Relaxed structures: Fm-3m MgO(100) on F-43m TbNiSb(100)

9 cells of MgO(100) on 4 of TbNiSb(100), with [01-1] along [01-1]; the film is strained by +0.6% and +0.6% in the plane and −0.1% along its normal. The learned potential PET-MAD placed the film on the substrate, for up to three pairs of terminations. DFT then relaxed up to 6 Å on each side of the interface, with the rest of the substrate held and the rest of the film rigid, and the same atoms of each slab alone.

The interface (81 Mg, 28 Ni, 81 O, 28 Sb and 28 Tb atoms), relaxed in r2SCAN+rVV10:
246
Lattice="0 8.932 0 -8.932 0 0 0 0 53.76" pbc="T T F"
Ni -6.698 0.003 6.85
Ni -2.232 4.469 6.85
Tb -4.383 0.003 8.03
Tb -0.087 0.003 8.03
Sb -6.701 2.226 7.981
Sb -2.236 2.243 7.982
Tb -8.849 4.469 8.03
Tb -4.553 4.469 8.03
Sb -6.702 6.709 7.982
Sb -2.235 6.692 7.981
Ni -4.466 2.236 9.598
Ni 0 2.236 9.598
Ni -4.466 6.702 9.598
Ni 0 6.702 9.598
Sb -4.46 -0.001 11.162
Sb -0.01 0.001 11.163
Tb -6.699 2.226 11.159
Tb -2.235 2.24 11.16
Sb -8.926 4.465 11.162
Sb -4.476 4.467 11.163
Tb -6.701 6.706 11.16
Tb -2.233 6.692 11.159
Ni -6.699 0 12.726
Ni -2.233 0 12.726
Ni -6.699 4.466 12.726
Ni -2.233 4.466 12.726
Tb -4.466 0 14.305
Tb 0 0 14.305
Sb -6.699 2.233 14.305
Sb -2.233 2.233 14.305
Tb -4.466 4.466 14.305
Tb 0 4.466 14.305
Sb -6.699 6.699 14.305
Sb -2.233 6.699 14.305
Ni -4.466 2.233 15.884
Ni 0 2.233 15.884
Ni -4.466 6.699 15.884
Ni 0 6.699 15.884
Sb -4.466 0 17.463
Sb 0 0 17.463
Tb -6.699 2.233 17.463
Tb -2.233 2.233 17.463
Sb -4.466 4.466 17.463
Sb 0 4.466 17.463
Tb -6.699 6.699 17.463
Tb -2.233 6.699 17.463
Ni -6.699 0 19.042
Ni -2.233 0 19.042
Ni -6.699 4.466 19.042
Ni -2.233 4.466 19.042
Tb -4.466 0 20.621
Tb 0 0 20.621
Sb -6.699 2.233 20.621
Sb -2.233 2.233 20.621
Tb -4.466 4.466 20.621
Tb 0 4.466 20.621
Sb -6.699 6.699 20.621
Sb -2.233 6.699 20.621
Ni -4.466 2.233 22.2
Ni 0 2.233 22.2
Ni -4.466 6.699 22.2
Ni 0 6.699 22.2
Tb -6.706 2.218 23.727
Sb -4.461 4.458 23.748
Sb -0.004 4.476 23.747
Tb -6.691 6.716 23.727
Sb -4.46 0.009 23.843
Tb -2.223 2.213 23.799
Tb -2.243 6.721 23.799
Sb -0.005 8.924 23.842
Ni -6.698 4.467 25.236
Ni -6.698 0.001 25.35
Ni -2.233 4.467 25.312
Ni -2.232 0.001 25.454
Sb -6.677 2.229 26.809
Tb -4.454 4.302 26.848
Tb -0.01 4.633 26.846
Sb -6.718 6.706 26.81
Sb -2.131 2.223 27.017
Sb -2.333 6.713 27.016
Tb -4.525 0.028 27.113
Tb -8.871 8.909 27.107
Ni -8.704 2.577 28.237
Ni -4.688 6.362 28.239
O -5.149 0.038 29.902
O -8.234 8.905 29.911
Mg -6.659 1.519 29.993
Mg -6.726 7.425 29.996
Mg -3.687 1.567 30.143
O -8.217 2.976 30.128
Mg -6.692 4.472 30.139
O -5.168 5.969 30.13
Mg -0.764 7.377 30.146
O -2.226 0.006 30.214
Mg -0.85 1.473 30.214
O -5.193 3.041 30.155
O -8.191 5.904 30.158
Mg -3.602 7.471 30.212
O -2.248 3.007 30.318
Mg -3.66 4.485 30.252
Mg -0.792 4.46 30.253
O -2.203 5.938 30.319
Mg -5.21 0.016 32.222
O -6.7 1.475 32.179
Mg -5.211 2.986 32.241
O -6.692 4.472 32.246
Mg -8.172 5.958 32.242
O -6.683 7.47 32.18
Mg -8.173 8.929 32.221
Mg -2.226 0.006 32.277
O -3.741 1.485 32.267
O -0.718 1.476 32.273
Mg -8.178 2.969 32.258
Mg -2.237 2.984 32.316
O -3.736 4.488 32.317
O -0.716 4.456 32.317
Mg -5.206 5.975 32.258
Mg -2.214 5.96 32.317
O -3.734 7.468 32.272
O -0.711 7.459 32.268
O -8.168 0.005 34.348
O -5.215 0.007 34.348
Mg -6.691 1.489 34.35
Mg -6.692 7.455 34.35
O -2.226 0.006 34.36
Mg -3.727 1.491 34.356
Mg -0.729 1.487 34.36
O -8.169 2.973 34.356
O -5.215 2.978 34.354
O -2.228 2.977 34.371
Mg -6.692 4.472 34.352
Mg -3.726 4.474 34.367
Mg -0.725 4.47 34.367
O -8.168 5.967 34.354
O -5.214 5.972 34.356
O -2.224 5.968 34.371
Mg -3.723 7.457 34.36
Mg -0.725 7.454 34.356
Mg -8.18 0.006 36.452
Mg -5.203 0.006 36.452
Mg -2.225 0.006 36.452
O -6.692 1.495 36.452
O -3.714 1.495 36.452
O -0.737 1.495 36.452
Mg -8.18 2.984 36.452
Mg -5.203 2.984 36.452
Mg -2.225 2.984 36.452
O -6.692 4.472 36.452
O -3.714 4.472 36.452
O -0.737 4.472 36.452
Mg -8.18 5.961 36.452
Mg -5.203 5.961 36.452
Mg -2.225 5.961 36.452
O -6.692 7.45 36.452
O -3.714 7.45 36.452
O -0.737 7.45 36.452
O -8.18 0.006 38.542
O -5.203 0.006 38.542
O -2.225 0.006 38.542
Mg -6.692 1.495 38.542
Mg -3.714 1.495 38.542
Mg -0.737 1.495 38.542
O -8.18 2.984 38.542
O -5.203 2.984 38.542
O -2.225 2.984 38.542
Mg -6.692 4.472 38.542
Mg -3.714 4.472 38.542
Mg -0.737 4.472 38.542
O -8.18 5.961 38.542
O -5.203 5.961 38.542
O -2.225 5.961 38.542
Mg -6.692 7.45 38.542
Mg -3.714 7.45 38.542
Mg -0.737 7.45 38.542
Mg -8.18 0.006 40.633
Mg -5.203 0.006 40.633
Mg -2.225 0.006 40.633
O -6.692 1.495 40.633
O -3.714 1.495 40.633
O -0.737 1.495 40.633
Mg -8.18 2.984 40.633
Mg -5.203 2.984 40.633
Mg -2.225 2.984 40.633
O -6.692 4.472 40.633
O -3.714 4.472 40.633
O -0.737 4.472 40.633
Mg -8.18 5.961 40.633
Mg -5.203 5.961 40.633
Mg -2.225 5.961 40.633
O -6.692 7.45 40.633
O -3.714 7.45 40.633
O -0.737 7.45 40.633
O -8.182 0.006 42.708
O -5.205 0.006 42.708
O -2.227 0.006 42.708
Mg -6.694 1.495 42.725
Mg -3.716 1.495 42.725
Mg -0.739 1.495 42.725
O -8.182 2.983 42.708
O -5.205 2.983 42.708
O -2.227 2.983 42.708
Mg -6.694 4.472 42.725
Mg -3.716 4.472 42.725
Mg -0.739 4.472 42.725
O -8.182 5.96 42.708
O -5.205 5.96 42.708
O -2.227 5.96 42.708
Mg -6.694 7.449 42.725
Mg -3.716 7.449 42.725
Mg -0.739 7.449 42.725
Mg -8.183 0.006 44.814
Mg -5.205 0.006 44.814
Mg -2.228 0.006 44.814
O -6.694 1.495 44.795
O -3.717 1.495 44.795
O -0.74 1.495 44.795
Mg -8.183 2.984 44.814
Mg -5.205 2.984 44.814
Mg -2.228 2.984 44.814
O -6.694 4.472 44.795
O -3.717 4.472 44.795
O -0.74 4.472 44.795
Mg -8.183 5.961 44.814
Mg -5.205 5.961 44.814
Mg -2.228 5.961 44.814
O -6.694 7.449 44.795
O -3.717 7.449 44.795
O -0.74 7.449 44.795
O -8.182 0.006 46.913
O -5.205 0.006 46.913
O -2.228 0.006 46.913
Mg -6.694 1.495 46.895
Mg -3.717 1.495 46.895
Mg -0.739 1.495 46.895
O -8.182 2.983 46.913
O -5.205 2.983 46.913
O -2.228 2.983 46.913
Mg -6.694 4.472 46.895
Mg -3.717 4.472 46.895
Mg -0.739 4.472 46.895
O -8.182 5.961 46.913
O -5.205 5.961 46.913
O -2.228 5.961 46.913
Mg -6.694 7.449 46.895
Mg -3.717 7.449 46.895
Mg -0.739 7.449 46.895

The strained slab of Fm-3m MgO(100) alone (81 Mg and 81 O atoms), relaxed in r2SCAN+rVV10:
162
Lattice="0 8.932 0 -8.932 0 0 0 0 30.24" pbc="T T F"
O -8.176 0.008 6.726
O -5.199 0.008 6.726
O -2.221 0.008 6.726
O -8.176 2.986 6.726
O -5.199 2.986 6.726
O -2.221 2.986 6.726
O -8.176 5.963 6.726
O -5.199 5.963 6.726
O -2.221 5.963 6.726
Mg -6.688 1.497 6.767
Mg -3.71 1.497 6.767
Mg -0.733 1.497 6.767
Mg -6.688 4.474 6.767
Mg -3.71 4.474 6.767
Mg -0.733 4.474 6.767
Mg -6.688 7.452 6.767
Mg -3.71 7.452 6.767
Mg -0.733 7.452 6.767
Mg -8.176 0.008 8.839
Mg -5.199 0.008 8.839
Mg -2.221 0.008 8.839
O -6.687 1.497 8.846
O -3.71 1.497 8.846
O -0.733 1.497 8.846
Mg -8.176 2.986 8.839
Mg -5.199 2.986 8.839
Mg -2.221 2.986 8.839
O -6.687 4.474 8.846
O -3.71 4.474 8.846
O -0.733 4.474 8.846
Mg -8.176 5.963 8.839
Mg -5.199 5.963 8.839
Mg -2.221 5.963 8.839
O -6.688 7.452 8.846
O -3.71 7.452 8.846
O -0.733 7.452 8.846
O -8.176 0.008 10.936
O -5.199 0.008 10.936
O -2.221 0.008 10.936
Mg -6.687 1.497 10.937
Mg -3.71 1.497 10.937
Mg -0.733 1.497 10.937
O -8.176 2.986 10.936
O -5.199 2.986 10.936
O -2.221 2.986 10.936
Mg -6.687 4.474 10.937
Mg -3.71 4.474 10.937
Mg -0.733 4.474 10.937
O -8.176 5.963 10.936
O -5.199 5.963 10.936
O -2.221 5.963 10.936
Mg -6.687 7.452 10.937
Mg -3.71 7.452 10.937
Mg -0.733 7.452 10.937
Mg -8.176 0.008 13.03
Mg -5.199 0.008 13.03
Mg -2.221 0.008 13.03
O -6.687 1.497 13.03
O -3.71 1.497 13.03
O -0.733 1.497 13.03
Mg -8.176 2.986 13.03
Mg -5.199 2.986 13.03
Mg -2.221 2.986 13.03
O -6.687 4.474 13.03
O -3.71 4.474 13.03
O -0.733 4.474 13.03
Mg -8.176 5.963 13.03
Mg -5.199 5.963 13.03
Mg -2.221 5.963 13.03
O -6.687 7.452 13.03
O -3.71 7.452 13.03
O -0.733 7.452 13.03
O -8.176 0.008 15.12
O -5.199 0.008 15.12
O -2.221 0.008 15.12
Mg -6.687 1.497 15.12
Mg -3.71 1.497 15.12
Mg -0.733 1.497 15.12
O -8.176 2.986 15.12
O -5.199 2.986 15.12
O -2.221 2.986 15.12
Mg -6.687 4.474 15.12
Mg -3.71 4.474 15.12
Mg -0.733 4.474 15.12
O -8.176 5.963 15.12
O -5.199 5.963 15.12
O -2.221 5.963 15.12
Mg -6.687 7.452 15.12
Mg -3.71 7.452 15.12
Mg -0.733 7.452 15.12
Mg -8.176 0.008 17.211
Mg -5.199 0.008 17.211
Mg -2.221 0.008 17.211
O -6.687 1.497 17.211
O -3.71 1.497 17.211
O -0.733 1.497 17.211
Mg -8.176 2.986 17.211
Mg -5.199 2.986 17.211
Mg -2.221 2.986 17.211
O -6.687 4.474 17.211
O -3.71 4.474 17.211
O -0.733 4.474 17.211
Mg -8.176 5.963 17.211
Mg -5.199 5.963 17.211
Mg -2.221 5.963 17.211
O -6.687 7.452 17.211
O -3.71 7.452 17.211
O -0.733 7.452 17.211
O -8.178 0.008 19.287
O -5.2 0.008 19.287
O -2.223 0.008 19.287
Mg -6.689 1.496 19.303
Mg -3.712 1.496 19.303
Mg -0.735 1.496 19.303
O -8.178 2.985 19.287
O -5.2 2.985 19.287
O -2.223 2.985 19.287
Mg -6.689 4.474 19.303
Mg -3.712 4.474 19.303
Mg -0.735 4.474 19.303
O -8.178 5.962 19.287
O -5.2 5.962 19.287
O -2.223 5.962 19.287
Mg -6.689 7.451 19.303
Mg -3.712 7.451 19.303
Mg -0.735 7.451 19.303
Mg -8.178 0.008 21.392
Mg -5.201 0.008 21.392
Mg -2.224 0.008 21.392
O -6.69 1.496 21.373
O -3.713 1.496 21.373
O -0.735 1.496 21.373
Mg -8.178 2.985 21.392
Mg -5.201 2.985 21.392
Mg -2.224 2.985 21.392
O -6.69 4.474 21.373
O -3.713 4.474 21.373
O -0.735 4.474 21.373
Mg -8.178 5.963 21.392
Mg -5.201 5.963 21.392
Mg -2.224 5.963 21.392
O -6.69 7.451 21.373
O -3.713 7.451 21.373
O -0.735 7.451 21.373
O -8.178 0.008 23.491
O -5.2 0.008 23.491
O -2.223 0.008 23.491
Mg -6.69 1.497 23.473
Mg -3.712 1.497 23.473
Mg -0.735 1.497 23.473
O -8.178 2.985 23.491
O -5.2 2.985 23.491
O -2.223 2.985 23.491
Mg -6.69 4.474 23.473
Mg -3.712 4.474 23.473
Mg -0.735 4.474 23.473
O -8.178 5.963 23.491
O -5.2 5.963 23.491
O -2.223 5.963 23.491
Mg -6.69 7.451 23.473
Mg -3.712 7.451 23.473
Mg -0.735 7.451 23.473
